Relaxed structures from a DFT study of N on O's site next to interstitial H in Ga2O3 (C2/m)

They can include metastable forms and reference structures, such as a clean host or a free molecule. Learned potentials proposed many of the starting structures, and made any amorphous part.

A periodic cell (Ga68HNO101), relaxed in DD-r2SCAN (26.5% exact exchange):
171
Lattice="-3.3153 -4.5262 -11.2031 -1.3831 -12.0698 5.6015 -10.7797 6.0349 -5.6015" pbc="T T T"
Ga -13.401 1.508 -15.152
O -12.95 -4.525 -13.396
O -12.953 -1.509 -13.39
O -12.948 1.507 -13.39
Ga -10.09 -3.024 -12.851
Ga -10.093 -0.014 -12.853
O -9.103 -4.53 -12.566
O -9.104 -1.518 -12.565
Ga -13.294 -6.033 -12.246
Ga -13.296 -3.018 -12.242
Ga -13.294 0 -12.238
O -11.418 -6.037 -11.567
O -5.335 -4.528 -11.56
O -11.42 -3.018 -11.564
O -11.419 -0.005 -11.56
O -13.463 -4.522 -10.852
O -13.461 -7.543 -10.85
O -7.375 -6.035 -10.848
O -7.375 -3.02 -10.843
O -13.462 -1.508 -10.845
Ga -11.584 -10.568 -10.169
Ga -11.587 -7.542 -10.175
Ga -5.502 -6.034 -10.163
Ga -11.588 -4.517 -10.175
Ga -5.5 -3.016 -10.164
Ga -11.588 -1.504 -10.166
Ga -11.582 1.512 -10.169
O -9.695 -7.543 -9.792
O -3.606 -6.035 -9.841
O -9.692 -4.524 -9.843
O -9.691 -1.51 -9.839
O -9.685 1.509 -9.833
Ga -8.699 -9.058 -9.558
Ga -8.7 -6.027 -9.56
Ga -8.704 -3.017 -9.552
Ga -8.704 -0.004 -9.553
O -11.93 -12.075 -9.013
O -11.943 -9.06 -9.034
O -5.843 -7.543 -9.016
O -11.945 -6.024 -9.037
O -5.838 -4.524 -9.015
O -11.933 -3.011 -9.018
O -5.841 -1.509 -9.012
O -11.926 0.006 -9.015
O -11.924 3.019 -9.008
O -8.247 -12.075 -7.788
O -8.21 -9.078 -7.805
O -8.21 -6.01 -7.807
O -8.248 -3.013 -7.791
O -8.249 0.002 -7.79
Ga -5.392 -13.579 -7.252
Ga -5.398 -10.562 -7.252
Ga -11.482 -9.07 -7.28
Ga -5.39 -7.543 -7.253
Ga -11.482 -6.016 -7.283
Ga -5.395 -4.524 -7.25
Ga -11.477 -3.003 -7.256
Ga -11.474 0.008 -7.253
Ga -5.389 -1.509 -7.249
Ga -11.471 3.02 -7.245
O -4.409 -12.07 -6.969
O -10.491 -10.58 -6.977
O -4.411 -9.054 -6.968
O -4.409 -6.033 -6.966
O -10.491 -4.506 -6.98
O -4.405 -3.018 -6.963
O -10.488 -1.499 -6.968
O -10.485 1.513 -6.964
O -10.484 4.527 -6.966
N -10.497 -7.543 -6.842
Ga -8.557 -7.543 -6.701
Ga -8.591 -13.581 -6.637
Ga -8.597 -10.565 -6.633
Ga -8.598 -4.522 -6.637
Ga -2.511 -3.02 -6.637
Ga -8.592 -1.507 -6.641
Ga -8.591 1.504 -6.628
O -6.717 -13.583 -5.958
O -6.717 -10.57 -5.955
O -12.807 -9.065 -5.953
O -6.727 -7.543 -5.969
O -12.807 -6.022 -5.955
O -6.717 -4.517 -5.957
O -6.718 -1.505 -5.959
O -6.716 1.507 -5.953
H -10.695 -7.542 -5.845
O -8.759 -12.078 -5.241
O -8.748 -9.081 -5.226
O -8.749 -6.006 -5.228
O -2.682 -4.53 -5.242
O -8.76 -3.009 -5.244
O -2.682 -1.509 -5.238
O -8.759 0.001 -5.242
O -8.759 3.016 -5.237
Ga -6.884 -12.071 -4.562
Ga -6.89 -9.058 -4.561
Ga -6.891 -6.031 -4.562
Ga -6.887 -3.017 -4.566
Ga -6.885 -0.001 -4.562
Ga -6.884 3.014 -4.559
Ga -12.991 -7.543 -4.549
O -4.986 -15.087 -4.237
O -4.987 -12.071 -4.236
O -4.995 -9.052 -4.24
O -11.055 -7.544 -4.207
O -4.996 -6.037 -4.239
O -11.068 -4.527 -4.234
O -4.993 -3.017 -4.234
O -11.073 -1.507 -4.242
O -4.991 0.002 -4.234
O -11.072 1.51 -4.24
Ga -4.006 -10.56 -3.954
Ga -4.009 -7.544 -3.953
Ga -4.01 -4.528 -3.954
Ga -10.088 -3.013 -3.954
Ga -4.012 -1.508 -3.95
Ga -10.089 0.001 -3.954
Ga -4.002 -13.579 -3.949
Ga -10.059 -9.074 -3.924
Ga -10.06 -6.014 -3.925
Ga -10.087 3.018 -3.949
O -7.224 -10.567 -3.404
O -7.232 -7.544 -3.412
O -7.225 -4.52 -3.407
O -7.226 -1.509 -3.412
O -7.23 1.506 -3.409
O -3.549 -13.579 -2.186
O -3.553 -10.558 -2.191
O -9.621 -9.053 -2.169
O -3.555 -7.543 -2.191
O -9.621 -6.033 -2.17
O -3.556 -4.526 -2.192
O -9.636 -3.017 -2.192
O -3.551 -1.509 -2.19
O -3.549 1.506 -2.188
Ga -6.774 -1.511 -1.651
Ga -6.772 -10.563 -1.643
Ga -6.776 -7.544 -1.65
Ga -6.772 -4.525 -1.648
O -5.786 -12.071 -1.358
O -5.791 -9.051 -1.362
O -5.791 -6.035 -1.363
O -11.869 -4.526 -1.364
O -5.791 -3.017 -1.346
Ga -3.892 -12.067 -1.037
Ga -3.896 -9.051 -1.037
Ga -9.976 -7.543 -1.022
Ga -3.895 -6.035 -1.04
Ga -9.976 -4.52 -1.03
Ga -3.892 -3.018 -1.04
Ga -3.892 -0.001 -1.038
O -2.022 -9.047 -0.36
O -8.099 -7.544 -0.353
O -2.022 -6.031 -0.361
O -8.099 -4.52 -0.358
O -2.021 -3.017 -0.358
O -4.063 -10.556 0.359
O -4.062 -7.541 0.359
O -10.144 -6.038 0.359
O -4.061 -4.524 0.354
Ga -2.185 -10.563 1.033
Ga -2.189 -7.545 1.037
Ga -2.188 -4.527 1.038
O -6.373 -9.052 1.368
O -6.374 -6.036 1.363
Ga -5.387 -10.56 1.652
Ga -5.387 -7.544 1.654
O -2.527 -12.07 2.194
O -2.527 -9.055 2.187
O -2.526 -6.037 2.186
Ga -2.075 -12.069 3.957

A periodic cell (Ga68HNO101, charge +3, net moment 1 μB), relaxed in r2SCAN:
171
Lattice="-3.3555 -4.5596 -11.2827 -1.3864 -12.1589 5.6413 -10.8701 6.0794 -5.6413" pbc="T T T"
Ga -13.54 1.504 -15.261
O -13.056 -4.567 -13.494
O -13.047 -1.529 -13.499
O -13.068 1.508 -13.497
Ga -10.171 -3.031 -12.93
Ga -10.138 0.016 -12.943
O -9.196 -4.574 -12.639
O -9.165 -1.514 -12.633
Ga -13.427 -6.079 -12.332
Ga -13.375 -3.052 -12.343
Ga -13.36 -0.009 -12.343
O -5.392 -4.519 -11.691
O -11.483 0.013 -11.655
O -11.539 -6.08 -11.635
O -11.52 -3.031 -11.642
O -13.607 -7.61 -10.921
O -7.418 -6.125 -10.913
O -13.587 -4.564 -10.931
O -7.445 -3.076 -10.91
O -13.573 -1.51 -10.948
Ga -5.498 -5.948 -10.447
Ga -11.695 -10.632 -10.223
Ga -11.749 -7.598 -10.237
Ga -11.731 -4.549 -10.233
Ga -5.589 -3.026 -10.217
Ga -11.681 -1.525 -10.246
Ga -11.672 1.519 -10.247
O -9.826 -7.595 -9.947
O -3.711 -6.106 -9.859
O -9.82 -4.512 -9.932
O -9.781 -1.52 -9.897
O -9.753 1.519 -9.932
O -9.75 -10.609 -9.849
Ga -8.781 -9.089 -9.785
Ga -8.9 -6.051 -9.8
Ga -8.786 -3.026 -9.597
Ga -8.814 -0.01 -9.558
O -12.015 -12.14 -9.06
O -12.041 -9.116 -9.066
O -12.036 -6.078 -9.075
O -12.066 -3.029 -9.08
O -12.026 0.001 -9.1
O -12.012 3.037 -9.075
O -5.963 -4.668 -9.049
O -5.925 -1.548 -9.039
O -6.548 -8.089 -8.545
H -7.325 -5.578 -8.25
N -7.796 -8.501 -8.201
O -8.231 -5.874 -8.001
O -8.304 -12.146 -7.803
O -8.302 -3.002 -7.829
O -8.312 0.025 -7.811
Ga -5.461 -13.684 -7.303
Ga -5.459 -10.664 -7.343
Ga -11.534 -9.095 -7.31
Ga -11.551 -6.081 -7.313
Ga -5.387 -4.558 -7.272
Ga -11.577 -3.041 -7.315
Ga -5.445 -1.525 -7.265
Ga -11.547 -0.016 -7.338
Ga -11.565 3.032 -7.298
O -10.49 -10.601 -7.051
O -10.456 -7.587 -7.117
O -4.439 -6.119 -7.065
O -4.469 -12.165 -7.023
O -4.424 -9.166 -7.028
Ga -5.38 -7.65 -7.015
O -10.556 -4.559 -7.044
O -4.434 -3.04 -7.015
O -10.569 -1.531 -7.017
O -10.593 1.515 -6.98
O -10.601 4.56 -6.981
Ga -8.653 -13.722 -6.694
Ga -2.513 -3.041 -6.701
Ga -8.667 -1.483 -6.662
Ga -8.67 1.538 -6.654
Ga -8.638 -7.575 -6.552
Ga -8.699 -4.439 -6.603
Ga -8.697 -10.803 -6.478
O -6.792 -13.677 -5.98
O -6.815 -10.568 -6.048
O -12.866 -9.115 -6.014
O -12.882 -6.101 -6.021
O -6.774 -4.566 -6.01
O -6.783 -1.509 -5.973
O -6.78 1.535 -5.977
O -6.783 -7.548 -5.858
O -8.837 -9.134 -5.333
O -8.84 -6.051 -5.324
O -2.684 -4.56 -5.309
O -8.834 -3.014 -5.252
O -2.688 -1.532 -5.295
O -8.851 0.026 -5.259
O -8.847 3.047 -5.268
O -8.828 -12.208 -5.199
Ga -13.061 -7.607 -4.613
Ga -6.925 -3.011 -4.578
Ga -6.944 0.019 -4.571
Ga -6.932 3.053 -4.572
Ga -6.933 -12.197 -4.53
Ga -6.935 -9.116 -4.518
Ga -6.926 -6.051 -4.524
O -5.082 -15.23 -4.252
O -5.047 -12.164 -4.277
O -5.028 -9.107 -4.291
O -11.134 -7.596 -4.319
O -5.01 -6.077 -4.27
O -11.156 -4.551 -4.282
O -5.021 -3.038 -4.262
O -11.182 -1.517 -4.266
O -5.026 0.001 -4.252
O -11.245 1.534 -4.2
Ga -4.075 -13.701 -3.981
Ga -4.048 -10.642 -3.985
Ga -10.179 -9.116 -3.962
Ga -4.008 -7.601 -3.974
Ga -10.177 -6.067 -3.976
Ga -4.011 -4.552 -4.002
Ga -10.185 -3.026 -3.954
Ga -4.023 -1.515 -3.993
Ga -10.197 0.004 -3.971
Ga -10.178 3.028 -3.976
O -7.301 -10.647 -3.432
O -7.34 -7.59 -3.394
O -7.309 -4.539 -3.432
O -7.303 -1.508 -3.432
O -7.279 1.537 -3.417
O -3.577 -13.69 -2.22
O -3.579 -10.648 -2.218
O -9.715 -9.111 -2.195
O -3.565 -7.623 -2.21
O -9.722 -6.08 -2.204
O -3.532 -4.561 -2.232
O -9.701 -3.039 -2.192
O -3.545 -1.531 -2.206
O -3.565 1.515 -2.224
Ga -6.852 -4.553 -1.656
Ga -6.863 -1.52 -1.666
Ga -6.836 -10.645 -1.641
Ga -6.837 -7.599 -1.626
O -5.838 -12.163 -1.379
O -5.842 -9.122 -1.386
O -5.843 -6.068 -1.371
O -11.969 -4.551 -1.368
O -5.846 -3.035 -1.368
Ga -3.919 -12.169 -1.066
Ga -3.936 -9.142 -1.051
Ga -3.931 -6.108 -1.106
Ga -3.935 -3.056 -1.099
Ga -3.945 0.009 -1.108
Ga -10.057 -7.592 -1.033
Ga -10.065 -4.559 -1.044
O -2.036 -9.139 -0.364
O -2.03 -6.122 -0.409
O -8.171 -7.588 -0.329
O -8.179 -4.573 -0.346
O -2.022 -3.042 -0.253
O -4.085 -10.656 0.339
O -4.097 -7.605 0.346
O -4.056 -4.567 0.266
O -10.241 -6.089 0.367
Ga -2.196 -4.717 0.918
Ga -2.199 -10.654 1.027
Ga -2.215 -7.665 1.032
O -6.402 -9.095 1.39
Ga -5.424 -10.63 1.636
Ga -5.396 -7.585 1.689
O -2.541 -12.172 2.178
O -2.578 -9.151 2.207
O -2.592 -6.127 2.167
Ga -2.054 -12.146 3.93

A periodic cell (Ga68HNO101, charge +2), relaxed in r2SCAN:
171
Lattice="-3.3555 -4.5596 -11.2827 -1.3864 -12.1589 5.6413 -10.8701 6.0794 -5.6413" pbc="T T T"
O -14.329 0 -16.197
Ga -13.438 1.588 -15.305
O -13.067 -4.55 -13.5
O -13.118 -1.481 -13.539
O -13.109 1.489 -13.529
Ga -10.191 -3.033 -12.945
Ga -10.179 0.004 -12.941
O -9.198 -4.571 -12.688
O -9.19 -1.519 -12.649
Ga -13.417 -6.07 -12.332
Ga -7.357 -4.463 -12.258
Ga -13.424 -3.037 -12.342
Ga -13.413 0 -12.315
O -5.468 -4.563 -11.667
O -11.54 -3.021 -11.662
O -11.534 0.011 -11.653
O -11.53 -6.069 -11.637
O -7.516 -6.074 -10.976
O -13.569 -7.591 -10.92
O -13.585 -4.554 -10.929
O -7.467 -3.03 -10.887
O -13.584 -1.513 -10.949
Ga -5.673 -6.077 -10.314
Ga -11.639 -10.629 -10.214
Ga -11.697 -7.595 -10.226
Ga -11.713 -4.552 -10.233
Ga -5.56 -3.021 -10.23
Ga -11.699 -1.511 -10.244
Ga -11.688 1.532 -10.213
O -9.784 -7.603 -9.922
O -9.798 -4.54 -9.931
O -9.797 -1.503 -9.908
O -9.785 1.528 -9.896
Ga -8.797 -9.116 -9.594
Ga -8.843 -6.067 -9.619
Ga -8.823 -3.02 -9.599
Ga -8.789 0.006 -9.621
O -12.022 -12.159 -9.076
O -12.022 -9.115 -9.058
O -5.796 -7.554 -9.116
O -12.037 -6.076 -9.067
O -5.797 -4.599 -9.113
O -12.052 -3.03 -9.084
O -5.911 -1.523 -9.079
O -12.061 0.013 -9.081
O -12.015 3.09 -8.99
O -8.311 -6.078 -7.867
O -8.304 -0.013 -7.853
O -8.297 -12.145 -7.84
O -8.298 -9.105 -7.837
O -8.304 -3.047 -7.847
Ga -5.45 -13.661 -7.295
Ga -5.45 -10.633 -7.296
Ga -11.56 -9.117 -7.284
Ga -5.437 -7.587 -7.304
Ga -11.575 -6.081 -7.292
Ga -5.443 -4.556 -7.3
Ga -11.584 -3.047 -7.307
Ga -5.461 -1.519 -7.31
Ga -11.576 -0.02 -7.311
Ga -11.524 3.007 -7.217
O -4.435 -6.069 -7.057
O -4.453 -12.149 -7.012
O -10.57 -10.637 -7.006
O -4.456 -9.111 -7.032
O -10.579 -7.595 -6.984
O -10.582 -4.562 -7.02
O -4.455 -3.034 -7.014
O -10.581 -1.533 -7.025
O -10.56 1.481 -7.001
Ga -8.67 -13.645 -6.685
Ga -8.662 -10.628 -6.68
Ga -8.664 -7.591 -6.683
Ga -8.675 -4.565 -6.693
Ga -2.543 -3.046 -6.701
Ga -8.674 -1.528 -6.691
Ga -8.636 1.498 -6.698
N -10.631 4.56 -6.428
O -6.787 -13.688 -5.992
O -6.779 -10.636 -5.989
O -12.912 -9.127 -5.979
O -6.774 -7.592 -6.007
O -12.901 -6.1 -5.962
O -6.787 -4.569 -6.012
O -6.781 -1.53 -5.994
O -6.759 1.504 -6.005
O -8.836 -12.154 -5.279
O -8.829 -9.115 -5.276
O -8.836 -6.085 -5.287
O -2.703 -4.536 -5.28
O -8.851 -3.051 -5.287
O -2.698 -1.532 -5.284
O -8.839 -0.012 -5.287
O -8.747 2.987 -5.269
Ga -6.95 -12.149 -4.586
Ga -6.94 -9.122 -4.587
Ga -13.047 -7.605 -4.596
Ga -6.942 -6.089 -4.599
Ga -6.988 -3.056 -4.599
Ga -6.977 0.004 -4.596
Ga -6.895 3.031 -4.581
O -5.026 -15.201 -4.292
O -5.041 -12.157 -4.256
O -5.033 -9.124 -4.266
O -5.029 -6.09 -4.284
O -5.074 -3.075 -4.271
O -11.176 -1.531 -4.27
O -5.067 0.021 -4.26
O -11.155 1.52 -4.307
O -11.167 -7.604 -4.193
O -11.174 -4.575 -4.248
Ga -4.157 -1.528 -4.168
Ga -4.04 -13.665 -3.982
Ga -4.041 -10.641 -3.973
Ga -10.157 -9.124 -3.976
Ga -4.038 -7.609 -3.984
Ga -10.158 -6.082 -3.976
Ga -4.046 -4.575 -3.977
Ga -10.184 -3.049 -3.979
Ga -10.18 -0.02 -3.988
Ga -10.082 2.968 -4.027
O -7.3 -10.638 -3.422
O -7.295 -7.603 -3.432
O -7.314 -4.578 -3.439
O -7.308 -1.526 -3.444
O -7.3 1.521 -3.43
H -2.596 -1.493 -2.458
O -3.558 -1.518 -2.324
O -3.561 -13.695 -2.209
O -3.559 -10.656 -2.199
O -9.762 -9.104 -2.186
O -3.558 -7.615 -2.214
O -9.762 -6.094 -2.184
O -3.591 -4.568 -2.202
O -9.692 -3.028 -2.211
O -3.594 1.526 -2.186
Ga -6.804 -10.652 -1.657
Ga -6.796 -7.61 -1.666
Ga -6.82 -4.566 -1.674
Ga -6.87 -1.52 -1.67
O -5.824 -12.18 -1.358
O -5.811 -9.132 -1.367
O -5.819 -6.08 -1.377
O -5.831 -3.024 -1.418
O -11.946 -4.521 -1.347
Ga -3.913 -12.168 -1.053
Ga -3.915 -6.114 -1.055
Ga -3.907 -9.134 -1.046
Ga -9.983 -7.6 -1
Ga -10.021 -4.536 -1.049
Ga -3.99 -3.133 -0.987
O -8.129 -7.602 -0.355
O -2.041 -6.072 -0.36
O -8.139 -4.543 -0.363
O -2.111 -3.03 -0.392
O -2.038 -9.135 -0.349
O -4.075 -10.678 0.387
O -4.081 -7.606 0.355
O -10.131 -6.024 0.38
O -4.099 -4.561 0.389
Ga -2.207 -10.659 1.081
Ga -2.207 -7.614 1.051
Ga -2.202 -4.579 1.053
O -6.393 -9.119 1.383
O -6.399 -6.084 1.382
Ga -5.418 -10.641 1.677
Ga -5.402 -7.599 1.67
O -2.568 -9.133 2.217
O -2.551 -6.08 2.207
O -2.535 -12.223 2.305
Ga -2.039 -12.126 4.074

A periodic cell (Ga68HNO101), relaxed in r2SCAN:
171
Lattice="-3.3555 -4.5596 -11.2827 -1.3864 -12.1589 5.6413 -10.8701 6.0794 -5.6413" pbc="T T T"
Ga -13.525 1.519 -15.257
O -13.059 -4.559 -13.49
O -13.061 -1.52 -13.485
O -13.057 1.517 -13.485
Ga -10.185 -3.046 -12.945
Ga -10.187 -0.014 -12.946
O -9.19 -4.563 -12.658
O -9.191 -1.53 -12.657
Ga -13.413 -6.077 -12.334
Ga -13.415 -3.04 -12.331
Ga -13.413 0 -12.326
O -11.521 -6.081 -11.646
O -5.39 -4.562 -11.64
O -11.523 -3.041 -11.643
O -11.521 -0.005 -11.64
O -13.58 -7.598 -10.929
O -7.446 -6.08 -10.927
O -13.582 -4.555 -10.932
O -7.447 -3.043 -10.922
O -13.581 -1.519 -10.925
Ga -11.686 -10.645 -10.24
Ga -11.689 -7.598 -10.246
Ga -5.557 -6.078 -10.235
Ga -11.69 -4.551 -10.246
Ga -5.555 -3.039 -10.235
Ga -11.69 -1.515 -10.237
Ga -11.685 1.524 -10.241
O -9.783 -7.598 -9.854
O -3.646 -6.08 -9.909
O -9.78 -4.557 -9.911
O -9.779 -1.521 -9.907
O -9.772 1.52 -9.901
Ga -8.778 -9.125 -9.623
Ga -8.779 -6.071 -9.625
Ga -8.784 -3.039 -9.618
Ga -8.784 -0.005 -9.618
O -12.043 -12.164 -9.078
O -12.055 -9.127 -9.098
O -5.909 -7.599 -9.08
O -12.057 -6.069 -9.101
O -5.903 -4.557 -9.08
O -12.046 -3.033 -9.083
O -5.906 -1.521 -9.076
O -12.039 0.007 -9.079
O -12.036 3.041 -9.072
O -8.274 -9.145 -7.86
O -8.275 -6.054 -7.862
O -8.311 -12.164 -7.843
O -8.312 -3.036 -7.846
O -8.314 0.002 -7.845
Ga -5.449 -10.64 -7.306
Ga -11.577 -9.136 -7.334
Ga -5.441 -7.599 -7.307
Ga -11.578 -6.061 -7.337
Ga -5.446 -4.558 -7.304
Ga -11.574 -3.025 -7.31
Ga -5.44 -1.52 -7.303
Ga -11.572 0.008 -7.307
Ga -11.568 3.042 -7.299
O -4.452 -12.159 -7.021
O -10.58 -10.658 -7.029
O -4.454 -9.12 -7.019
O -4.453 -6.078 -7.018
O -10.581 -4.539 -7.032
O -4.448 -3.04 -7.015
O -10.578 -1.509 -7.02
O -10.574 1.524 -7.016
O -10.573 4.561 -7.02
N -10.587 -7.598 -6.89
Ga -8.634 -7.599 -6.75
Ga -8.667 -13.682 -6.686
Ga -8.672 -10.644 -6.682
Ga -8.673 -4.555 -6.685
Ga -2.539 -3.042 -6.685
Ga -8.667 -1.518 -6.69
Ga -8.666 1.515 -6.677
O -6.776 -13.683 -5.998
O -6.776 -10.648 -5.995
O -12.912 -9.132 -5.993
O -6.787 -7.599 -6.009
O -12.912 -6.066 -5.995
O -6.776 -4.55 -5.997
O -6.776 -1.517 -5.999
O -6.775 1.518 -5.993
H -10.787 -7.598 -5.883
O -8.834 -12.168 -5.28
O -8.823 -9.148 -5.267
O -8.824 -6.051 -5.268
O -2.711 -4.564 -5.281
O -8.835 -3.031 -5.284
O -2.71 -1.52 -5.278
O -8.834 0.001 -5.282
O -8.834 3.038 -5.277
Ga -6.942 -12.16 -4.593
Ga -6.95 -9.125 -4.593
Ga -13.098 -7.599 -4.58
Ga -6.951 -6.075 -4.594
Ga -6.946 -3.039 -4.598
Ga -6.943 -0.001 -4.593
Ga -6.943 3.036 -4.59
O -5.03 -15.198 -4.265
O -5.031 -12.16 -4.264
O -5.039 -9.119 -4.268
O -5.041 -6.081 -4.267
O -11.159 -4.56 -4.262
O -5.037 -3.04 -4.261
O -11.164 -1.518 -4.27
O -5.035 0.002 -4.262
O -11.163 1.521 -4.268
O -11.144 -7.599 -4.236
Ga -4.039 -13.679 -3.974
Ga -4.043 -10.638 -3.98
Ga -4.046 -7.6 -3.979
Ga -10.141 -6.057 -3.95
Ga -4.046 -4.562 -3.98
Ga -10.171 -3.035 -3.98
Ga -4.048 -1.52 -3.976
Ga -10.172 0.001 -3.98
Ga -10.17 3.04 -3.975
Ga -10.141 -9.141 -3.949
O -7.293 -10.645 -3.429
O -7.301 -7.599 -3.437
O -7.294 -4.553 -3.432
O -7.295 -1.52 -3.437
O -7.299 1.517 -3.434
O -3.571 -13.679 -2.201
O -3.575 -10.636 -2.207
O -9.689 -9.12 -2.183
O -3.576 -7.599 -2.206
O -9.689 -6.077 -2.185
O -3.578 -4.56 -2.207
O -9.704 -3.039 -2.207
O -3.573 -1.521 -2.205
O -3.57 1.517 -2.203
Ga -6.826 -10.641 -1.658
Ga -6.831 -7.599 -1.664
Ga -6.827 -4.558 -1.662
Ga -6.829 -1.522 -1.665
O -5.833 -12.16 -1.37
O -5.838 -9.118 -1.374
O -5.837 -6.08 -1.375
O -11.963 -4.559 -1.377
O -5.838 -3.039 -1.355
Ga -3.923 -12.155 -1.046
Ga -3.928 -9.118 -1.046
Ga -10.054 -7.599 -1.029
Ga -3.927 -6.08 -1.048
Ga -10.055 -4.553 -1.039
Ga -3.923 -3.04 -1.049
Ga -3.924 0 -1.046
O -2.037 -9.114 -0.36
O -8.162 -7.599 -0.353
O -2.038 -6.076 -0.362
O -8.161 -4.554 -0.358
O -2.036 -3.039 -0.359
O -4.095 -10.634 0.359
O -4.094 -7.597 0.359
O -10.222 -6.082 0.36
O -4.093 -4.557 0.354
Ga -2.2 -10.641 1.04
Ga -2.204 -7.601 1.045
Ga -2.203 -4.561 1.046
O -6.42 -9.119 1.38
O -6.421 -6.081 1.375
Ga -5.426 -10.638 1.666
Ga -5.426 -7.6 1.668
O -2.552 -12.159 2.209
O -2.552 -9.122 2.202
O -2.551 -6.081 2.201
Ga -2.085 -12.158 3.983
Ga -2.088 -9.12 3.976
